Relaxed point defects in Cd2GeSiP4 (I-4)

Each is one defect in a periodic cell, named by the atoms that it adds and removes. Nearby atoms may have rearranged, and its site needn't be the most stable one. Unless it was free, the lattice is the bulk crystal's, which may come from another functional.

One interstitial Ni atom (Cd12Ge6NiP24Si6, charge +2, atomic moments summing to 1.4 μB), loosely relaxed in r2SCAN:
49
Lattice="2.8638 -8.5915 -5.3251 2.8638 8.5915 -5.3251 8.5915 -2.8638 5.3251" pbc="T T T"
Cd 5.754 -0.023 -10.585
Cd 5.727 -2.859 -7.936
P 4.256 -4.526 -6.659
P 7.215 -1.194 -6.681
P 4.306 1.183 -6.683
Ge 5.724 -5.727 -5.304
Cd 2.867 -2.861 -5.305
Cd 8.598 -2.83 -5.302
Ge 5.762 -0.012 -5.302
Ge 11.436 0.007 -5.271
Cd 3.054 2.829 -5.286
Cd 8.59 2.856 -5.33
P 6.92 -4.23 -3.983
P 4.51 -1.451 -3.968
P 4.537 -7.192 -3.939
P 12.657 -4.237 -3.889
P 10.237 -1.452 -3.904
P 6.95 1.483 -3.938
P 4.558 4.339 -3.939
Si 5.738 -8.586 -2.653
Cd 2.887 -5.725 -2.655
Si 5.692 -2.87 -2.686
Cd 2.876 0.075 -2.715
Si 5.733 2.883 -2.672
Cd 8.49 -5.651 -2.59
Si 11.437 -2.845 -2.615
Cd 8.55 -0.03 -2.625
P 4.338 -4.064 -1.359
P 7.071 -1.683 -1.361
P 1.414 -1.61 -1.377
P 4.325 1.7 -1.379
P 10.077 1.71 -1.39
P 7.107 4.103 -1.37
P 10.03 -9.837 -1.254
P 7.133 -7.402 -1.342
P 10.058 -4.071 -1.335
Ge 8.533 -2.899 -0.008
Ge 2.903 -2.819 -0.019
Cd 5.682 0.007 -0.021
Ge 8.506 2.994 0.086
Ni 9.064 0.646 0.185
P 9.663 -1.296 1.311
P 9.817 -7.131 1.385
P 7.357 -4.345 1.386
P 4.091 -1.382 1.387
P 7.349 1.367 1.449
Si 8.658 -5.688 2.629
Cd 5.741 -2.836 2.677
Si 8.532 -0.02 2.808

One interstitial Ni atom (Cd12Ge6NiP24Si6, charge +4, atomic moments summing to 1.2 μB), loosely relaxed in r2SCAN:
49
Lattice="2.8638 -8.5915 -5.3251 2.8638 8.5915 -5.3251 8.5915 -2.8638 5.3251" pbc="T T T"
Cd 5.751 -0.02 -10.6
Cd 5.725 -2.856 -7.948
P 7.213 -1.196 -6.693
P 4.312 1.203 -6.704
P 4.274 -4.482 -6.607
Ge 5.749 -5.717 -5.288
Cd 2.843 -2.84 -5.262
Cd 8.597 -2.842 -5.338
Ge 5.752 -0.003 -5.323
Ge 11.434 0.019 -5.27
Cd 3.082 2.827 -5.294
P 4.541 -7.19 -3.959
P 6.952 -4.232 -3.976
P 4.518 -1.439 -3.977
P 6.935 1.488 -3.968
P 12.658 -4.214 -3.882
P 10.229 -1.471 -3.934
P 4.559 4.343 -3.935
Si 5.736 -8.585 -2.655
Cd 2.898 -5.72 -2.674
Si 5.708 -2.86 -2.696
Cd 2.891 0.046 -2.686
Cd 8.531 -0.034 -2.683
Si 5.735 2.881 -2.67
Cd 8.491 -5.655 -2.566
Si 11.431 -2.829 -2.607
P 4.343 -4.056 -1.378
P 7.065 -1.661 -1.369
P 1.403 -1.609 -1.371
P 4.307 1.709 -1.396
P 10.007 1.652 -1.383
P 7.135 4.096 -1.386
P 10.044 -9.808 -1.277
P 7.125 -7.398 -1.341
P 10.063 -4.076 -1.33
Cd 5.646 0.007 -0.052
Cd 5.719 -5.72 -0.01
Ge 8.518 -2.896 -0.016
Ge 2.903 -2.819 -0.015
Ge 8.499 3.002 0.128
Ni 9.121 0.643 0.332
P 9.685 -1.291 1.296
P 9.796 -7.131 1.411
P 7.341 -4.339 1.39
P 4.089 -1.372 1.376
P 7.326 1.333 1.414
Si 8.623 -5.69 2.67
Cd 5.747 -2.815 2.667
Si 8.592 0.028 2.833

One interstitial Ni atom (Cd12Ge6NiP24Si6, charge +1, atomic moments summing to 0.7 μB), loosely relaxed in r2SCAN:
49
Lattice="2.8638 -8.5915 -5.3251 2.8638 8.5915 -5.3251 8.5915 -2.8638 5.3251" pbc="T T T"
Cd 5.732 -2.874 -7.959
P 4.266 -4.524 -6.657
P 7.224 -1.208 -6.694
P 4.32 1.172 -6.713
Ge 5.739 -5.728 -5.318
Cd 2.87 -2.86 -5.308
Cd 8.613 -2.854 -5.324
Ge 5.765 -0.022 -5.326
Ge 11.453 -0.01 -5.295
Cd 3.085 2.84 -5.335
Cd 8.603 2.848 -5.322
Cd 2.901 8.574 -5.299
P 4.552 -7.2 -3.957
P 6.933 -4.239 -3.98
P 4.525 -1.458 -3.971
P 6.943 1.467 -3.961
P 12.683 -4.235 -3.91
P 10.246 -1.466 -3.935
P 4.573 4.316 -3.94
Si 5.747 -8.597 -2.663
Cd 2.906 -5.724 -2.672
Si 5.714 -2.87 -2.68
Cd 8.559 -0.032 -2.658
Cd 2.895 0.076 -2.719
Si 5.756 2.87 -2.672
Cd 8.525 -5.672 -2.607
Si 11.452 -2.852 -2.648
P 7.141 -7.406 -1.353
P 4.351 -4.069 -1.361
P 10.071 -4.067 -1.352
P 7.09 -1.678 -1.362
P 1.432 -1.622 -1.394
P 4.34 1.693 -1.383
P 10.054 1.677 -1.42
P 7.141 4.079 -1.371
P 10.057 -9.821 -1.298
Ge 8.552 -2.894 -0.01
Ge 2.903 -2.831 -0.018
Cd 5.685 -0.001 -0.02
Ge 8.567 2.961 0.072
Ni 9.163 0.64 0.264
P 9.704 -1.314 1.309
P 9.819 -7.138 1.377
P 7.384 -4.353 1.383
P 4.092 -1.396 1.381
P 7.352 1.355 1.407
Si 8.648 -5.717 2.649
Cd 5.756 -2.848 2.668
Si 8.565 0.002 2.755

One interstitial Ni atom (Cd12Ge6NiP24Si6, charge +3, atomic moments summing to 0.6 μB), loosely relaxed in r2SCAN:
49
Lattice="2.8638 -8.5915 -5.3251 2.8638 8.5915 -5.3251 8.5915 -2.8638 5.3251" pbc="T T T"
Cd 5.779 -0.064 -10.571
Cd 5.734 -2.893 -7.934
P 7.228 -1.214 -6.692
P 4.335 1.178 -6.705
P 4.261 -4.526 -6.62
Ge 5.745 -5.737 -5.296
Cd 2.861 -2.856 -5.284
Cd 8.612 -2.868 -5.341
Ge 5.778 -0.019 -5.322
Ge 11.441 -0.005 -5.258
Cd 3.122 2.839 -5.317
P 6.947 -4.243 -3.989
P 4.526 -1.449 -3.987
P 6.96 1.488 -3.977
P 4.558 -7.211 -3.949
P 12.67 -4.248 -3.87
P 10.245 -1.491 -3.926
P 4.589 4.343 -3.939
Si 5.755 -8.603 -2.655
Cd 2.916 -5.731 -2.674
Si 5.708 -2.872 -2.708
Cd 8.533 -0.054 -2.693
Cd 2.89 0.088 -2.741
Si 5.761 2.879 -2.68
Cd 8.521 -5.676 -2.601
Si 11.449 -2.854 -2.603
P 10.101 1.64 -1.501
P 7.166 -7.418 -1.359
P 4.358 -4.07 -1.382
P 7.064 -1.667 -1.389
P 1.431 -1.6 -1.404
P 4.322 1.71 -1.41
P 7.163 4.07 -1.376
P 10.065 -4.077 -1.334
P 10.04 -9.87 -1.208
Cd 5.636 -0.009 -0.06
Cd 5.757 -5.732 -0.03
Ge 8.528 -2.871 -0.031
Ge 2.921 -2.823 -0.041
Ge 8.499 2.975 0.15
Ni 9.196 0.708 0.154
P 9.641 -1.209 1.264
P 9.814 -7.144 1.4
P 7.363 -4.315 1.364
P 4.1 -1.396 1.379
P 7.403 1.232 1.377
Si 8.661 -5.658 2.606
Cd 5.758 -2.826 2.674
Si 8.536 -0.04 2.888

One interstitial Ni atom (Cd24Ge12NiP48Si12), relaxed in r2SCAN:
97
Lattice="8.5915 8.5915 5.3251 8.5915 -8.5915 -5.3251 -5.7277 5.7277 -10.6502" pbc="T T T"
Cd 2.857 -2.856 -15.968
P 4.516 -1.451 -14.62
Cd 2.856 0.002 -13.303
P 4.307 -4.069 -12.019
P -1.402 1.662 -12.004
P 4.324 1.661 -12.002
Ge 2.846 2.866 -10.656
Cd 5.695 -0.01 -10.624
Ge -2.856 2.878 -10.642
Ge 8.574 2.928 -10.633
Ni 9.068 0.635 -10.258
P 7.365 -4.346 -9.281
P 4.037 -1.407 -9.269
P 1.654 1.402 -9.283
P -1.67 4.346 -9.275
P 4.025 4.36 -9.301
P 9.787 4.359 -9.263
P 1.637 7.149 -9.273
P 7.383 7.124 -9.286
P 7.284 1.413 -9.2
Cd 5.721 -2.856 -7.979
Si 2.851 0.007 -7.982
Si 8.551 0.029 -7.958
Cd 11.414 2.845 -7.974
Cd -0.014 2.862 -7.987
Si -2.892 5.731 -7.99
Si 2.828 5.738 -7.99
Si 8.589 5.751 -7.973
Cd -0.032 8.591 -7.951
Cd 5.731 8.604 -8
Cd 5.652 2.966 -7.927
P 7.195 -6.924 -6.681
P 1.461 -1.192 -6.682
P 7.194 -1.223 -6.659
P 4.256 1.203 -6.692
P 9.963 1.199 -6.657
P 1.457 4.519 -6.687
P 7.211 4.542 -6.661
P -1.507 6.919 -6.683
P 4.27 6.911 -6.716
P 9.979 6.944 -6.675
P 1.451 10.291 -6.703
Cd 3 8.604 -5.37
Cd 2.865 -2.853 -5.333
Cd 8.585 -2.877 -5.308
Ge 5.719 -0.008 -5.322
Ge 11.44 0.005 -5.307
Cd 2.85 2.857 -5.318
Cd 8.584 2.86 -5.296
Cd 14.29 2.862 -5.326
Ge -0.036 5.702 -5.335
Ge 5.729 5.733 -5.312
Ge 11.438 5.724 -5.318
Cd 8.58 8.596 -5.312
P 6.907 1.469 -3.952
P 4.518 4.262 -3.966
P 1.132 7.236 -4.005
P 6.912 -4.263 -3.946
P 4.511 -1.462 -3.948
P 10.245 -1.472 -3.95
P 1.188 1.469 -3.946
P 12.643 1.469 -3.946
P 10.244 4.261 -3.944
P 6.914 7.208 -3.945
P 4.54 10.015 -3.933
Si 5.713 -2.86 -2.655
Si 11.44 -2.864 -2.65
Cd 8.579 0.004 -2.661
Cd 14.323 0 -2.661
Si -0.009 2.872 -2.656
Si 5.717 2.873 -2.655
Cd 8.584 5.735 -2.651
Cd 2.87 5.787 -2.703
Cd 2.855 0.009 -2.645
Si 11.447 2.868 -2.648
Si 5.726 8.603 -2.639
P 7.106 -1.654 -1.365
P 12.831 -1.648 -1.371
P 4.326 1.674 -1.356
P 10.045 1.666 -1.359
P 1.398 4.102 -1.397
P 7.111 4.076 -1.361
P 12.847 4.07 -1.364
P 4.326 7.4 -1.346
P 7.119 9.799 -1.349
Cd 5.719 0.013 0.008
Cd 11.442 0.007 0
Ge 2.855 2.887 -0.009
Ge 8.58 2.873 0.004
Ge 14.311 2.866 0.003
Cd 5.719 5.733 0.019
Ge 8.583 8.589 0.014
P 4.051 4.339 1.376
P 9.804 4.335 1.35
P 7.401 7.109 1.387
Si 8.62 5.708 2.678
P 9.983 6.93 3.975
